Relaxed structures from a DFT study of the etch step *Zr + *OH + HF(g) → *Zr-F + H2O(g) (HF turning OH into H2O) on hydroxylated monoclinic ZrO2(-111), with 2.3 terminal OH, 2.3 bridging OH and 2.3 H2O per nm²

They can include metastable forms, forms that only their symmetry keeps from distorting, and reference structures, such as a clean host or a free molecule. Many lattices were held, and may come from another functional. Learned potentials proposed many of the starting structures, and made any amorphous part.

A slab (1 F, 23 H, 83 O and 36 Zr atoms), relaxed in r2SCAN+rVV10 with the first 54 atoms held:
143
Lattice="11.9703 0 0 -4.9808 11.1149 0 0 0 25" pbc="T T F"
H 5.86 0.413 6.001
H 0.212 4.119 6
H 6.529 7.819 6
H 2.756 1.686 6.136
H 9.077 5.382 6.142
H 3.428 9.094 6.138
O 3.111 2.58 6.241
H 2.304 3.185 6.204
O -2.541 6.278 6.242
H 8.622 6.88 6.203
O 3.781 9.988 6.242
H 2.974 10.592 6.203
O 6.649 0.411 6.551
O 0.999 4.117 6.552
O 7.317 7.815 6.551
H 7.423 2.475 6.791
H 1.771 6.178 6.792
H -3.879 9.885 6.791
O 7.936 3.178 7.227
O 2.284 6.882 7.227
O -3.366 10.587 7.227
O 10.723 0.509 7.805
O 5.073 4.215 7.805
O -0.578 7.92 7.805
O 4.259 0.51 7.94
O -1.391 4.214 7.941
O 4.928 7.92 7.941
Zr 9.599 2.321 8.351
Zr 3.822 2.596 8.441
Zr 3.948 6.026 8.35
Zr -1.828 6.301 8.441
Zr -1.702 9.731 8.35
Zr 4.492 10.006 8.441
O 8.315 0.715 8.514
O 2.665 4.42 8.515
O -2.986 8.125 8.513
Zr 6.312 0.16 8.611
O 1.773 2 8.566
Zr 0.662 3.865 8.612
O 8.094 5.705 8.568
Zr 6.982 7.569 8.611
O 2.442 9.41 8.565
Zr 0.514 0.441 8.912
Zr 6.833 4.146 8.912
Zr 1.183 7.851 8.912
O 5.869 2.146 9.228
O 0.219 5.851 9.228
O 6.539 9.556 9.228
O -0.573 2.288 9.497
O 5.747 5.994 9.497
O 0.096 9.698 9.497
O 8.567 3.174 9.825
O 2.917 6.88 9.825
O -2.733 10.584 9.825
O 3.779 2.907 10.493
O -1.876 6.607 10.497
O 4.443 10.312 10.496
O 6.679 0.199 10.88
O 1.026 3.904 10.882
O 7.345 7.614 10.879
O 0.221 0.334 11.048
O 0.893 7.746 11.049
O 6.542 4.041 11.052
Zr 5.522 2.042 11.402
Zr -0.136 5.75 11.404
Zr 6.185 9.455 11.401
O 4.246 0.453 11.623
O 4.912 7.867 11.64
Zr -0.256 2.346 11.663
O -1.403 4.164 11.655
Zr 6.067 6.054 11.663
Zr 0.411 9.759 11.657
O 9.735 1.739 11.847
Zr 8.586 3.561 11.848
Zr 2.937 7.261 11.844
Zr -2.71 10.97 11.844
O 4.094 5.435 11.87
O -1.561 9.15 11.852
Zr 8.469 0.155 12.088
Zr 2.824 3.844 12.081
Zr -2.831 7.563 12.085
O 1.785 1.859 12.448
O 8.114 5.573 12.448
O 2.451 9.27 12.454
O 7.311 1.999 12.616
O 1.661 5.704 12.614
O -3.988 9.412 12.618
O 4.54 2.931 12.998
O -1.076 6.718 12.992
O 5.23 10.403 12.991
O -0.245 2.7 13.692
O 6.093 6.466 13.679
O 0.434 10.162 13.689
O 8.925 3.626 14.005
O 3.247 7.331 13.996
O -2.362 11.034 14.001
O 2.473 3.75 14.244
O -3.171 7.462 14.249
O 8.104 0.052 14.255
Zr 1.508 1.76 14.592
Zr 7.821 5.466 14.591
Zr 2.179 9.168 14.582
O 6.518 3.923 14.751
O 0.263 0.189 14.928
Zr 7.684 2.061 14.877
O 0.01 5.165 14.924
Zr 2.015 5.732 14.859
Zr -3.622 9.443 14.872
Zr 4.522 3.314 15.045
Zr -1.117 7.021 15.042
O 0.918 7.596 14.99
O 6.348 8.885 14.988
Zr 5.19 10.716 15.037
O 5.71 1.483 15.124
Zr -1.274 3.579 15.166
Zr 5.045 7.301 15.152
Zr -0.608 10.995 15.176
O 9.748 1.639 15.512
O 4.057 5.41 15.539
O -1.571 9.116 15.555
O 3.265 1.686 15.702
O -2.386 5.41 15.709
O 3.928 9.099 15.688
F 1.076 10.102 16.184
O 0.402 2.735 16.279
O 6.699 6.415 16.276
H 0.925 3.453 16.688
H 7.214 7.118 16.714
O 7.632 2.65 16.875
O 1.656 5.382 16.92
O -3.949 9.164 16.937
H 6.199 3.134 17.233
O 5.262 3.539 17.199
O 5.909 10.717 17.243
H 11.248 0.496 17.348
H 5.423 4.494 17.253
H 0.369 6.265 17.271
O -0.511 6.775 17.267
H 6.715 10.109 17.279
H 8.225 2.211 17.491
H 2.438 5.408 17.481
H -3.148 9.187 17.472
H -1.154 6.187 17.68

A slab (1 F, 23 H, 83 O and 36 Zr atoms), relaxed in r2SCAN+rVV10 with the first 54 atoms held:
143
Lattice="11.9703 0 0 -4.9808 11.1149 0 0 0 25" pbc="T T F"
H 5.86 0.413 6.001
H 0.212 4.119 6
H 6.529 7.819 6
H 2.756 1.686 6.136
H 9.077 5.382 6.142
H 3.428 9.094 6.138
O 3.111 2.58 6.241
H 2.304 3.185 6.204
O -2.541 6.278 6.242
H 8.622 6.88 6.203
O 3.781 9.988 6.242
H 2.974 10.592 6.203
O 6.649 0.411 6.551
O 0.999 4.117 6.552
O 7.317 7.815 6.551
H 7.423 2.475 6.791
H 1.771 6.178 6.792
H -3.879 9.885 6.791
O 7.936 3.178 7.227
O 2.284 6.882 7.227
O -3.366 10.587 7.227
O 10.723 0.509 7.805
O 5.073 4.215 7.805
O -0.578 7.92 7.805
O 4.259 0.51 7.94
O -1.391 4.214 7.941
O 4.928 7.92 7.941
Zr 9.599 2.321 8.351
Zr 3.822 2.596 8.441
Zr 3.948 6.026 8.35
Zr -1.828 6.301 8.441
Zr -1.702 9.731 8.35
Zr 4.492 10.006 8.441
O 8.315 0.715 8.514
O 2.665 4.42 8.515
O -2.986 8.125 8.513
Zr 6.312 0.16 8.612
O 1.773 2 8.566
Zr 0.662 3.864 8.612
O 8.094 5.704 8.568
Zr 6.982 7.569 8.612
O 2.442 9.41 8.565
Zr 0.514 0.441 8.912
Zr 6.834 4.146 8.912
Zr 1.183 7.85 8.912
O 5.869 2.146 9.228
O 0.219 5.851 9.228
O 6.539 9.556 9.228
O -0.573 2.288 9.497
O 5.747 5.994 9.497
O 0.096 9.698 9.497
O 8.567 3.174 9.825
O 2.917 6.88 9.825
O -2.733 10.584 9.825
O 3.773 2.904 10.496
O -1.873 6.607 10.495
O 4.444 10.313 10.492
O 6.675 0.203 10.877
O 1.027 3.908 10.881
O 7.346 7.608 10.88
O 0.223 0.337 11.049
O 6.541 4.041 11.05
O 0.89 7.742 11.052
Zr 5.518 2.046 11.402
Zr -0.132 5.747 11.401
Zr 6.186 9.454 11.401
O 4.246 0.458 11.641
O -1.403 4.16 11.639
O 4.916 7.868 11.648
Zr -0.256 2.349 11.661
Zr 6.063 6.054 11.664
Zr 0.415 9.757 11.66
Zr 8.589 3.56 11.848
Zr 2.935 7.264 11.848
Zr -2.711 10.966 11.844
O 9.741 1.739 11.855
O 4.085 5.443 11.85
O -1.558 9.14 11.858
Zr 8.47 0.152 12.078
Zr 2.821 3.856 12.087
Zr -2.831 7.555 12.08
O 1.785 1.862 12.446
O 8.108 5.565 12.449
O 2.46 9.274 12.443
O 7.311 2.002 12.615
O 1.659 5.703 12.629
O -3.989 9.406 12.609
O 4.558 2.992 12.992
O -1.094 6.663 12.999
O 5.231 10.405 12.985
O -0.233 2.744 13.696
O 6.083 6.428 13.692
O 0.434 10.147 13.682
O 8.925 3.621 14.006
O 3.27 7.329 14.005
O -2.384 11.027 13.995
O 8.119 0.051 14.24
O -3.179 7.46 14.24
O 2.454 3.754 14.262
Zr 1.509 1.75 14.581
Zr 7.825 5.466 14.593
Zr 2.173 9.174 14.584
O 0.897 7.615 14.841
O 0.242 0.189 14.892
Zr 7.676 2.033 14.872
O 6.574 3.897 14.93
Zr 2.041 5.756 14.871
Zr -3.63 9.441 14.861
O 5.67 1.474 14.976
Zr 4.519 3.308 15.041
Zr -1.129 7.017 15.036
O 6.337 8.886 14.97
Zr 5.184 10.716 15.034
O 0.052 5.177 15.09
Zr -1.268 3.586 15.176
Zr 5.054 7.29 15.178
Zr -0.602 11.001 15.161
O 9.724 1.689 15.548
O 4.098 5.365 15.497
O -1.579 9.098 15.54
O 3.254 1.684 15.698
O -2.381 5.401 15.697
O 3.934 9.107 15.693
O 0.373 2.639 16.297
O 6.734 6.443 16.275
O 1.059 10.121 16.277
H 7.247 7.154 16.705
H 1.577 10.819 16.719
H 0.912 3.225 16.844
O 7.337 1.762 16.934
F 1.871 5.953 16.888
O -3.964 9.194 16.927
O 5.2 3.269 17.246
O -0.398 7.187 17.233
O 5.912 10.763 17.228
H 11.263 0.541 17.3
H 6.029 2.695 17.281
H 0.457 6.681 17.265
H -0.13 8.118 17.28
H 6.711 10.147 17.275
H 5.495 4.171 17.438
H 8.127 1.753 17.485
H -3.175 9.188 17.478

A slab (1 F, 23 H, 83 O and 36 Zr atoms), relaxed in r2SCAN+rVV10 with the first 54 atoms held:
143
Lattice="11.9703 0 0 -4.9808 11.1149 0 0 0 25" pbc="T T F"
H 5.86 0.41 6
H 0.21 4.12 6
H 6.53 7.82 6
H 2.76 1.69 6.14
H 9.08 5.38 6.14
H 3.43 9.09 6.14
O 3.11 2.58 6.24
H 2.3 3.19 6.2
O -2.54 6.28 6.24
H 8.62 6.88 6.2
O 3.78 9.99 6.24
H 2.97 10.59 6.2
O 6.65 0.41 6.55
O 1 4.12 6.55
O 7.32 7.81 6.55
H 7.42 2.47 6.79
H 1.77 6.18 6.79
H -3.88 9.88 6.79
O 7.94 3.18 7.23
O 2.28 6.88 7.23
O -3.37 10.59 7.23
O 10.72 0.51 7.81
O 5.07 4.21 7.8
O -0.58 7.92 7.8
O 4.26 0.51 7.94
O -1.39 4.21 7.94
O 4.93 7.92 7.94
Zr 9.6 2.32 8.35
Zr 3.82 2.6 8.44
Zr 3.95 6.03 8.35
Zr -1.83 6.3 8.44
Zr -1.7 9.73 8.35
Zr 4.49 10.01 8.44
O 8.32 0.72 8.51
O 2.67 4.42 8.51
O -2.99 8.13 8.51
Zr 6.31 0.16 8.61
O 1.77 2 8.57
Zr 0.66 3.86 8.61
O 8.09 5.7 8.57
Zr 6.98 7.57 8.61
O 2.44 9.41 8.57
Zr 0.51 0.44 8.91
Zr 6.83 4.15 8.91
Zr 1.18 7.85 8.91
O 5.87 2.15 9.23
O 0.22 5.85 9.23
O 6.54 9.56 9.23
O -0.57 2.29 9.5
O 5.75 5.99 9.5
O 0.1 9.7 9.5
O 8.57 3.17 9.83
O 2.92 6.88 9.83
O -2.73 10.58 9.83
O 3.777 2.91 10.496
O -1.87 6.614 10.492
O 4.447 10.32 10.49
O 6.679 0.206 10.875
O 1.032 3.912 10.88
O 7.349 7.61 10.878
O 0.225 0.339 11.049
O 6.543 4.044 11.051
O 0.892 7.744 11.052
Zr 5.521 2.048 11.4
Zr -0.129 5.748 11.401
Zr 6.189 9.457 11.402
O 4.248 0.459 11.634
O -1.401 4.162 11.629
O 4.917 7.87 11.639
Zr -0.251 2.352 11.662
Zr 6.066 6.057 11.667
Zr 0.418 9.76 11.662
Zr 8.592 3.563 11.848
Zr 2.938 7.268 11.849
Zr -2.707 10.969 11.844
O 9.748 1.741 11.867
O 4.089 5.447 11.86
O -1.552 9.141 11.87
Zr 8.472 0.156 12.079
Zr 2.825 3.859 12.087
Zr -2.829 7.556 12.08
O 1.789 1.866 12.445
O 8.111 5.57 12.448
O 2.463 9.279 12.44
O 7.314 2.004 12.614
O 1.662 5.706 12.629
O -3.986 9.408 12.608
O 4.558 2.986 12.992
O -1.098 6.651 13
O 5.229 10.398 12.985
O -0.219 2.77 13.694
O 6.092 6.446 13.693
O 0.448 10.17 13.681
O 8.933 3.63 14.006
O 3.281 7.339 14.005
O -2.375 11.035 13.995
O 8.125 0.057 14.244
O -3.173 7.467 14.243
O 2.46 3.76 14.264
Zr 1.517 1.757 14.579
Zr 7.833 5.472 14.592
Zr 2.181 9.181 14.582
O 0.896 7.626 14.802
O 0.245 0.197 14.868
Zr 7.684 2.042 14.873
O 6.577 3.906 14.912
Zr 2.052 5.767 14.867
Zr -3.622 9.448 14.86
O 5.681 1.482 14.992
Zr 4.525 3.315 15.04
Zr -1.119 7.028 15.036
O 6.346 8.893 14.984
Zr 5.19 10.723 15.033
O 0.071 5.188 15.126
Zr -1.259 3.595 15.177
Zr 5.059 7.297 15.182
Zr -0.595 11.011 15.16
O 9.734 1.698 15.541
O 4.107 5.369 15.49
O -1.57 9.106 15.533
O 3.259 1.691 15.7
O -2.373 5.408 15.696
O 3.939 9.114 15.696
O 0.372 2.627 16.3
O 6.737 6.438 16.28
O 1.056 10.109 16.281
H 7.251 7.137 16.722
H 1.578 10.789 16.743
O 7.357 1.816 16.938
H 0.911 3.199 16.861
F 1.924 6.07 16.873
O -3.945 9.243 16.93
O 5.212 3.298 17.241
O -0.372 7.238 17.22
H -0.122 8.176 17.245
O 5.928 10.798 17.22
H 11.275 0.581 17.271
H 6.048 2.731 17.28
H 0.494 6.752 17.252
H 6.731 10.187 17.271
H 5.499 4.205 17.421
H 8.148 1.811 17.488
H -3.154 9.24 17.479

A slab (1 F, 23 H, 83 O and 36 Zr atoms), relaxed in r2SCAN+rVV10 with the first 54 atoms held:
143
Lattice="11.9703 0 0 -4.9808 11.1149 0 0 0 25" pbc="T T F"
H 5.86 0.41 6
H 0.21 4.12 6
H 6.53 7.82 6
H 2.76 1.69 6.14
H 9.08 5.38 6.14
H 3.43 9.09 6.14
O 3.11 2.58 6.24
H 2.3 3.19 6.2
O -2.54 6.28 6.24
H 8.62 6.88 6.2
O 3.78 9.99 6.24
H 2.97 10.59 6.2
O 6.65 0.41 6.55
O 1 4.12 6.55
O 7.32 7.81 6.55
H 7.42 2.47 6.79
H 1.77 6.18 6.79
H -3.88 9.88 6.79
O 7.94 3.18 7.23
O 2.28 6.88 7.23
O -3.37 10.59 7.23
O 10.72 0.51 7.81
O 5.07 4.21 7.8
O -0.58 7.92 7.8
O 4.26 0.51 7.94
O -1.39 4.21 7.94
O 4.93 7.92 7.94
Zr 9.6 2.32 8.35
Zr 3.82 2.6 8.44
Zr 3.95 6.03 8.35
Zr -1.83 6.3 8.44
Zr -1.7 9.73 8.35
Zr 4.49 10.01 8.44
O 8.32 0.72 8.51
O 2.67 4.42 8.51
O -2.99 8.13 8.51
Zr 6.31 0.16 8.61
O 1.77 2 8.57
Zr 0.66 3.86 8.61
O 8.09 5.7 8.57
Zr 6.98 7.57 8.61
O 2.44 9.41 8.57
Zr 0.51 0.44 8.91
Zr 6.83 4.15 8.91
Zr 1.18 7.85 8.91
O 5.87 2.15 9.23
O 0.22 5.85 9.23
O 6.54 9.56 9.23
O -0.57 2.29 9.5
O 5.75 5.99 9.5
O 0.1 9.7 9.5
O 8.57 3.17 9.83
O 2.92 6.88 9.83
O -2.73 10.58 9.83
O 3.778 2.909 10.495
O -1.875 6.616 10.492
O 4.449 10.323 10.492
O 6.68 0.201 10.88
O 1.031 3.911 10.877
O 7.349 7.612 10.878
O 6.546 4.045 11.05
O 0.89 7.747 11.049
O 0.224 0.337 11.053
Zr 5.521 2.047 11.401
Zr -0.134 5.752 11.401
Zr 6.189 9.453 11.403
O 4.249 0.462 11.644
O -1.404 4.163 11.632
O 4.914 7.864 11.619
Zr -0.246 2.349 11.663
Zr 6.064 6.058 11.66
Zr 0.414 9.761 11.668
Zr 8.595 3.556 11.843
Zr 2.936 7.267 11.848
Zr -2.711 10.973 11.848
O 9.751 1.73 11.879
O 4.094 5.448 11.865
O -1.56 9.15 11.857
Zr 8.473 0.143 12.084
Zr 2.824 3.861 12.082
Zr -2.83 7.568 12.087
O 1.799 1.87 12.447
O 8.108 5.569 12.449
O 2.452 9.272 12.452
O 7.315 1.999 12.614
O 1.662 5.711 12.617
O -3.988 9.408 12.616
O 4.571 3 12.988
O -1.093 6.693 12.991
O 5.206 10.333 13.001
O -0.217 2.775 13.677
O 6.1 6.484 13.689
O 0.431 10.143 13.697
O 8.918 3.632 13.992
O 3.293 7.329 14.005
O -2.369 11.034 14.003
O 8.124 0.055 14.249
O 2.484 3.768 14.249
O -3.19 7.467 14.258
Zr 1.503 1.76 14.587
Zr 7.842 5.467 14.57
Zr 2.176 9.18 14.596
O 0.197 0.219 14.726
Zr 7.676 2.039 14.86
O 6.574 3.905 14.918
Zr 2.032 5.743 14.879
O 0.932 7.608 14.917
Zr -3.609 9.476 14.876
O 5.668 1.479 14.971
Zr 4.523 3.307 15.035
O 0.033 5.188 14.997
Zr -1.127 7.016 15.038
Zr 5.197 10.731 15.046
Zr -1.264 3.601 15.156
Zr 5.048 7.299 15.173
O 6.392 8.894 15.152
Zr -0.607 11 15.184
O 9.719 1.708 15.533
O -1.547 9.055 15.516
O 4.092 5.416 15.578
O 3.27 1.708 15.683
O -2.39 5.396 15.693
O 3.939 9.104 15.699
F 6.709 6.358 16.204
O 0.382 2.698 16.275
O 1.076 10.144 16.284
H 0.906 3.376 16.738
H 1.592 10.854 16.711
O 7.334 1.764 16.928
O 1.7 5.494 16.942
O -3.64 10.115 16.859
H 11.083 0.813 17.242
O 5.221 3.282 17.245
O -0.414 7.026 17.243
H 6.893 10.577 17.223
O 5.951 10.971 17.192
H 6.038 2.683 17.273
H 0.398 6.424 17.284
H 5.559 4.175 17.393
H -0.065 7.923 17.355
H 8.12 1.764 17.484
H 2.493 5.496 17.488
H -3.036 9.704 17.483

A slab (1 F, 23 H, 83 O and 36 Zr atoms), relaxed in r2SCAN+rVV10 with the first 54 atoms held:
143
Lattice="11.9703 0 0 -4.9808 11.1149 0 0 0 25" pbc="T T F"
H 5.86 0.413 6.001
H 0.212 4.119 6
H 6.529 7.819 6
H 2.756 1.686 6.136
H 9.077 5.382 6.142
H 3.428 9.094 6.138
O 3.111 2.58 6.241
H 2.304 3.185 6.204
O -2.541 6.278 6.242
H 8.622 6.88 6.203
O 3.781 9.988 6.242
H 2.974 10.592 6.203
O 6.649 0.411 6.551
O 0.999 4.117 6.552
O 7.317 7.815 6.551
H 7.423 2.475 6.791
H 1.771 6.178 6.792
H -3.879 9.885 6.791
O 7.936 3.178 7.227
O 2.284 6.882 7.227
O -3.366 10.587 7.227
O 10.723 0.509 7.805
O 5.073 4.215 7.805
O -0.578 7.92 7.805
O 4.259 0.51 7.94
O -1.391 4.214 7.941
O 4.928 7.92 7.941
Zr 9.599 2.321 8.351
Zr 3.822 2.596 8.441
Zr 3.948 6.026 8.35
Zr -1.828 6.301 8.441
Zr -1.702 9.731 8.35
Zr 4.492 10.006 8.441
O 8.315 0.715 8.514
O 2.665 4.42 8.515
O -2.986 8.125 8.513
Zr 6.312 0.16 8.611
O 1.773 2 8.566
Zr 0.662 3.865 8.612
O 8.094 5.705 8.568
Zr 6.982 7.569 8.611
O 2.442 9.41 8.565
Zr 0.514 0.441 8.912
Zr 6.833 4.146 8.912
Zr 1.183 7.851 8.912
O 5.869 2.146 9.228
O 0.219 5.851 9.228
O 6.539 9.556 9.228
O -0.573 2.288 9.497
O 5.747 5.994 9.497
O 0.096 9.698 9.497
O 8.567 3.174 9.825
O 2.917 6.88 9.825
O -2.733 10.584 9.825
O 3.768 2.898 10.489
O -1.875 6.586 10.488
O 4.442 10.292 10.505
O 6.678 0.192 10.883
O 1.022 3.902 10.875
O 7.339 7.628 10.895
O 0.224 0.329 11.047
O 0.888 7.741 11.05
O 6.533 4.041 11.054
Zr 5.525 2.054 11.395
Zr -0.123 5.739 11.399
Zr 6.17 9.452 11.395
O 4.252 0.457 11.627
Zr -0.26 2.342 11.662
O -1.395 4.155 11.67
Zr 6.058 6.062 11.721
O 4.912 7.868 11.668
Zr 0.407 9.748 11.66
O 9.735 1.722 11.828
Zr 8.586 3.552 11.843
O -1.58 9.149 11.838
Zr -2.693 10.998 11.824
O 4.089 5.44 11.867
Zr 2.94 7.255 11.866
Zr 8.464 0.151 12.087
Zr 2.817 3.847 12.078
Zr -2.816 7.534 12.056
O 1.776 1.869 12.442
O 8.116 5.558 12.418
O 2.445 9.266 12.452
O 7.309 1.996 12.594
O 1.661 5.698 12.61
O -3.993 9.419 12.637
O 4.543 2.971 12.977
O -1.074 6.701 12.973
O 5.28 10.404 13.027
O -0.27 2.638 13.706
O 6.101 6.443 13.749
O 0.363 10.086 13.698
O 8.92 3.594 13.995
O -2.397 11.056 13.966
O 3.253 7.312 14.053
O 8.096 0.065 14.205
O 2.442 3.733 14.235
O -3.163 7.433 14.204
Zr 1.498 1.761 14.61
Zr 7.816 5.432 14.565
Zr 2.149 9.161 14.575
Zr -3.645 9.438 14.704
O 6.548 3.844 14.827
Zr 7.655 2.013 14.861
O -0.001 5.173 14.934
Zr 2.024 5.732 14.862
O 0.877 7.603 14.925
O 5.647 1.44 14.969
Zr 4.506 3.303 15.025
Zr -1.151 6.98 15.03
O 0.288 0.166 15.126
Zr 5.197 10.745 15.062
Zr -1.274 3.572 15.174
O 6.45 8.877 15.22
Zr -0.632 10.996 15.183
Zr 5.035 7.288 15.379
O 4.056 5.336 15.511
O 9.719 1.663 15.552
O -1.775 9.132 15.632
O 3.929 9.179 15.571
O 3.251 1.683 15.71
O -2.384 5.375 15.691
O 6.785 6.208 16.242
O 0.425 2.78 16.267
O 1.033 10.117 16.276
H 0.933 3.495 16.693
H 1.545 10.815 16.723
O 7.334 1.788 16.925
O 1.671 5.525 16.924
H 7.104 6.578 17.069
O 5.245 3.36 17.208
O -0.459 7.014 17.23
H 6.054 2.762 17.266
H 5.583 4.266 17.281
H 0.377 6.438 17.26
F 4.919 7.603 17.381
H -0.145 7.92 17.369
O 5.329 10.421 17.393
H 8.136 1.755 17.458
H 2.458 5.58 17.478
H 5.174 9.457 17.527
H 6.149 10.655 17.842
